Relaxed structures from a DFT study of a single Cu adatom at a close-packed step of W(110)

They can include metastable forms and reference structures, such as a clean host or a free molecule. Learned potentials proposed many of the starting structures, and made any amorphous part.

A clean slab (W80), relaxed in r2SCAN+rVV10 with the first 40 atoms held:
80
Lattice="10.9521 0 0 0 11.8296 0 0 0 24.8" pbc="T T F"
W 0.913 3.38 2
W 3.651 3.38 2
W 6.389 3.38 2
W 9.127 3.38 2
W 1.825 0.845 2.488
W 4.563 0.845 2.488
W 7.301 0.845 2.488
W 10.039 0.845 2.488
W 0 10.14 2.976
W 2.738 10.14 2.976
W 5.476 10.14 2.976
W 8.214 10.14 2.976
W 0.913 7.605 3.463
W 3.651 7.605 3.463
W 6.389 7.605 3.463
W 9.127 7.605 3.463
W 1.825 5.07 3.951
W 4.563 5.07 3.951
W 7.301 5.07 3.951
W 10.039 5.07 3.951
W 0 2.535 4.439
W 2.738 2.535 4.439
W 5.476 2.535 4.439
W 8.214 2.535 4.439
W 0.913 0 4.927
W 3.651 0 4.927
W 6.389 0 4.927
W 9.127 0 4.927
W 1.825 9.295 5.415
W 4.563 9.295 5.415
W 7.301 9.295 5.415
W 10.039 9.295 5.415
W 0 6.76 5.903
W 2.738 6.76 5.903
W 5.476 6.76 5.903
W 8.214 6.76 5.903
W 0.913 4.225 6.391
W 3.651 4.225 6.391
W 6.389 4.225 6.391
W 9.127 4.225 6.391
W 1.804 1.676 6.905
W 4.542 1.676 6.905
W 7.28 1.676 6.905
W 10.018 1.676 6.905
W 2.707 10.978 7.389
W 5.445 10.978 7.389
W 8.183 10.978 7.389
W 10.921 10.978 7.389
W 0.898 8.448 7.861
W 3.636 8.448 7.861
W 6.374 8.448 7.861
W 9.112 8.448 7.861
W 1.823 5.918 8.347
W 4.561 5.918 8.347
W 7.299 5.918 8.347
W 10.037 5.918 8.347
W 2.726 3.378 8.83
W 5.464 3.378 8.83
W 8.202 3.378 8.83
W 10.94 3.378 8.83
W 0.89 0.818 9.371
W 3.628 0.818 9.371
W 6.366 0.818 9.371
W 9.104 0.818 9.371
W 1.837 10.125 9.741
W 4.574 10.125 9.741
W 7.313 10.125 9.741
W 10.051 10.125 9.741
W 2.734 7.598 10.235
W 5.472 7.598 10.235
W 8.21 7.598 10.235
W 10.948 7.598 10.235
W 0.955 5.108 10.695
W 3.693 5.108 10.695
W 6.431 5.108 10.695
W 9.169 5.108 10.695
W 1.893 2.629 11.099
W 4.631 2.629 11.099
W 7.369 2.629 11.099
W 10.107 2.629 11.099

A clean slab (W80), relaxed in PBEsol with the first 40 atoms held:
80
Lattice="10.9275 0 0 0 11.803 0 0 0 24.7442" pbc="T T F"
W 0.911 3.372 1.995
W 3.643 3.372 1.995
W 6.374 3.372 1.995
W 9.106 3.372 1.995
W 1.821 0.843 2.482
W 4.553 0.843 2.482
W 7.285 0.843 2.482
W 10.017 0.843 2.482
W 0 10.117 2.969
W 2.732 10.117 2.969
W 5.464 10.117 2.969
W 8.196 10.117 2.969
W 0.911 7.588 3.456
W 3.643 7.588 3.456
W 6.374 7.588 3.456
W 9.106 7.588 3.456
W 1.821 5.058 3.942
W 4.553 5.058 3.942
W 7.285 5.058 3.942
W 10.017 5.058 3.942
W 0 2.529 4.429
W 2.732 2.529 4.429
W 5.464 2.529 4.429
W 8.196 2.529 4.429
W 0.911 0 4.916
W 3.643 0 4.916
W 6.374 0 4.916
W 9.106 0 4.916
W 1.821 9.274 5.403
W 4.553 9.274 5.403
W 7.285 9.274 5.403
W 10.017 9.274 5.403
W 0 6.745 5.889
W 2.732 6.745 5.889
W 5.464 6.745 5.889
W 8.196 6.745 5.889
W 0.911 4.215 6.376
W 3.643 4.215 6.376
W 6.374 4.215 6.376
W 9.106 4.215 6.376
W 1.798 1.671 6.887
W 4.53 1.671 6.887
W 7.262 1.671 6.887
W 9.994 1.671 6.887
W 2.701 10.955 7.37
W 5.433 10.955 7.37
W 8.165 10.955 7.37
W 10.897 10.955 7.37
W 0.897 8.43 7.841
W 3.629 8.43 7.841
W 6.361 8.43 7.841
W 9.093 8.43 7.841
W 1.819 5.905 8.324
W 4.551 5.905 8.324
W 7.283 5.905 8.324
W 10.015 5.905 8.324
W 2.719 3.37 8.803
W 5.451 3.37 8.803
W 8.182 3.37 8.803
W 10.914 3.37 8.803
W 0.885 0.813 9.348
W 3.617 0.813 9.348
W 6.349 0.813 9.348
W 9.081 0.813 9.348
W 1.831 10.099 9.716
W 4.563 10.099 9.716
W 7.295 10.099 9.716
W 10.026 10.099 9.716
W 2.729 7.581 10.207
W 5.461 7.581 10.207
W 8.193 7.581 10.207
W 10.925 7.581 10.207
W 0.955 5.098 10.666
W 3.687 5.098 10.666
W 6.419 5.098 10.666
W 9.15 5.098 10.666
W 1.883 2.624 11.065
W 4.615 2.624 11.065
W 7.346 2.624 11.065
W 10.078 2.624 11.065

A clean slab (W80), relaxed in RPBE with the first 40 atoms held:
80
Lattice="11.0765 0 0 0 11.964 0 0 0 25.0817" pbc="T T F"
W 0.923 3.418 2.023
W 3.692 3.418 2.023
W 6.461 3.418 2.023
W 9.23 3.418 2.023
W 1.846 0.855 2.516
W 4.615 0.855 2.516
W 7.384 0.855 2.516
W 10.153 0.855 2.516
W 0 10.255 3.009
W 2.769 10.255 3.009
W 5.538 10.255 3.009
W 8.307 10.255 3.009
W 0.923 7.691 3.503
W 3.692 7.691 3.503
W 6.461 7.691 3.503
W 9.23 7.691 3.503
W 1.846 5.127 3.996
W 4.615 5.127 3.996
W 7.384 5.127 3.996
W 10.153 5.127 3.996
W 0 2.564 4.49
W 2.769 2.564 4.49
W 5.538 2.564 4.49
W 8.307 2.564 4.49
W 0.923 0 4.983
W 3.692 0 4.983
W 6.461 0 4.983
W 9.23 0 4.983
W 1.846 9.4 5.476
W 4.615 9.4 5.476
W 7.384 9.4 5.476
W 10.153 9.4 5.476
W 0 6.837 5.97
W 2.769 6.837 5.97
W 5.538 6.837 5.97
W 8.307 6.837 5.97
W 0.923 4.273 6.463
W 3.692 4.273 6.463
W 6.461 4.273 6.463
W 9.23 4.273 6.463
W 1.821 1.694 6.984
W 4.591 1.694 6.984
W 7.36 1.694 6.984
W 10.129 1.694 6.984
W 2.735 11.104 7.472
W 5.504 11.104 7.472
W 8.273 11.104 7.472
W 11.042 11.104 7.472
W 0.908 8.544 7.95
W 3.678 8.544 7.95
W 6.447 8.544 7.95
W 9.216 8.544 7.95
W 1.845 5.985 8.441
W 4.614 5.985 8.441
W 7.383 5.985 8.441
W 10.152 5.985 8.441
W 2.757 3.416 8.929
W 5.526 3.416 8.929
W 8.295 3.416 8.929
W 11.065 3.416 8.929
W 0.9 0.826 9.478
W 3.67 0.826 9.478
W 6.439 0.826 9.478
W 9.208 0.826 9.478
W 1.855 10.239 9.844
W 4.624 10.239 9.844
W 7.393 10.239 9.844
W 10.162 10.239 9.844
W 2.767 7.685 10.346
W 5.536 7.685 10.346
W 8.305 7.685 10.346
W 11.074 7.685 10.346
W 0.973 5.168 10.812
W 3.742 5.168 10.812
W 6.511 5.168 10.812
W 9.28 5.168 10.812
W 1.918 2.662 11.219
W 4.687 2.662 11.219
W 7.456 2.662 11.219
W 10.225 2.662 11.219
